Relaxed structures: I41md TaAs(001) on Fm-3m ScAs(100)

5 cells of TaAs(001) on 4 of ScAs(100), with [120] along [011]; the film is strained by +0.7% and +0.7% in the plane and −0.4% along its normal. The learned potential PET-MAD placed the film on the substrate, for up to three pairs of terminations. DFT then relaxed up to 6 Å on each side of the interface, with the rest of the substrate held and the rest of the film rigid, and the same atoms of each slab alone.

The interface (40 As, 20 Sc and 20 Ta atoms), relaxed in r2SCAN+rVV10:
80
Lattice="7.7361 0 0 0 7.7361 0 0 0 36" pbc="T T F"
As 1.936 1.936 6.51
As 5.804 1.936 6.51
As 1.936 5.804 6.51
As 5.804 5.804 6.51
Sc 3.866 0.005 6.69
Sc 7.734 0.005 6.69
Sc 3.866 3.873 6.69
Sc 7.734 3.873 6.69
As 3.867 0.001 9.329
As 7.735 0.001 9.329
Sc 1.934 1.936 9.308
Sc 5.802 1.936 9.308
As 3.867 3.869 9.329
As 7.735 3.869 9.329
Sc 1.934 5.804 9.308
Sc 5.802 5.804 9.308
Sc 0 0 12.047
Sc 3.868 0 12.047
As 1.934 1.934 12.047
As 5.802 1.934 12.047
Sc 0 3.868 12.047
Sc 3.868 3.868 12.047
As 1.934 5.802 12.047
As 5.802 5.802 12.047
Sc 1.936 1.932 14.703
Sc 5.804 5.8 14.741
Sc 5.804 1.932 14.762
As 3.888 3.88 14.772
As 7.724 3.884 14.782
Sc 1.936 5.8 14.76
As 3.885 7.716 14.782
As 7.721 7.72 14.771
As 1.938 1.93 17.336
Sc 3.867 0.123 17.418
Sc 0.011 3.738 17.417
Sc 3.747 3.874 17.411
Sc 0.13 7.722 17.41
As 5.807 1.93 17.761
As 1.939 5.798 17.757
As 5.806 5.798 18.076
Ta 1.94 1.928 19.844
Ta 6.471 0.354 19.902
Ta 5.146 3.505 19.902
Ta 0.363 5.115 19.93
Ta 3.518 6.478 19.929
As 4.19 1.147 20.768
As 7.427 2.711 20.769
As 2.726 4.18 20.762
As 1.155 7.413 20.762
As 5.809 5.797 20.968
Ta 2.706 0.368 22.738
Ta 5.809 1.928 22.714
Ta 1.176 3.488 22.738
Ta 4.222 4.993 22.783
Ta 7.396 6.598 22.783
As 0.397 1.175 23.705
As 3.485 2.68 23.705
As 6.581 4.242 23.71
As 1.941 5.796 23.717
As 5.037 7.35 23.71
Ta 4.263 1.155 25.646
Ta 7.357 2.702 25.646
Ta 2.716 4.249 25.646
Ta 5.81 5.796 25.646
Ta 1.168 7.344 25.646
As 6.585 0.381 26.618
As 1.943 1.928 26.618
As 5.038 3.475 26.618
As 0.396 5.022 26.618
As 3.491 6.57 26.618
Ta 0.4 1.154 28.619
Ta 3.494 2.701 28.619
Ta 6.588 4.248 28.619
Ta 1.947 5.796 28.619
Ta 5.041 7.343 28.619
As 2.716 0.379 29.569
As 5.81 1.926 29.569
As 1.169 3.473 29.569
As 4.263 5.02 29.569
As 7.358 6.568 29.569

The strained slab of I41md TaAs(001) alone (20 As and 20 Ta atoms), relaxed in r2SCAN+rVV10:
40
Lattice="7.7361 0 0 0 7.7361 0 0 0 22.4" pbc="T T F"
Ta 6.582 0.385 6.427
Ta 1.94 1.932 6.427
Ta 5.035 3.479 6.427
Ta 0.393 5.026 6.427
Ta 3.487 6.574 6.428
As 4.261 1.158 6.889
As 7.356 2.705 6.889
As 2.714 4.252 6.887
As 5.809 5.8 6.887
As 1.167 7.347 6.887
Ta 2.719 0.375 8.957
Ta 5.814 1.923 8.957
Ta 1.172 3.47 8.957
Ta 4.266 5.017 8.956
Ta 7.361 6.564 8.956
As 0.398 1.15 9.941
As 3.492 2.697 9.941
As 6.587 4.244 9.941
As 1.945 5.791 9.941
As 5.039 7.339 9.941
Ta 4.266 1.15 11.896
Ta 7.361 2.697 11.896
Ta 2.719 4.245 11.896
Ta 5.814 5.792 11.896
Ta 1.172 7.339 11.896
As 6.589 0.376 12.869
As 1.947 1.924 12.869
As 5.041 3.471 12.869
As 0.4 5.018 12.869
As 3.494 6.565 12.869
Ta 0.403 1.149 14.87
Ta 3.498 2.697 14.87
Ta 6.592 4.244 14.87
Ta 1.95 5.791 14.87
Ta 5.045 7.338 14.87
As 2.72 0.374 15.819
As 5.814 1.921 15.819
As 1.172 3.469 15.819
As 4.267 5.016 15.819
As 7.361 6.563 15.819
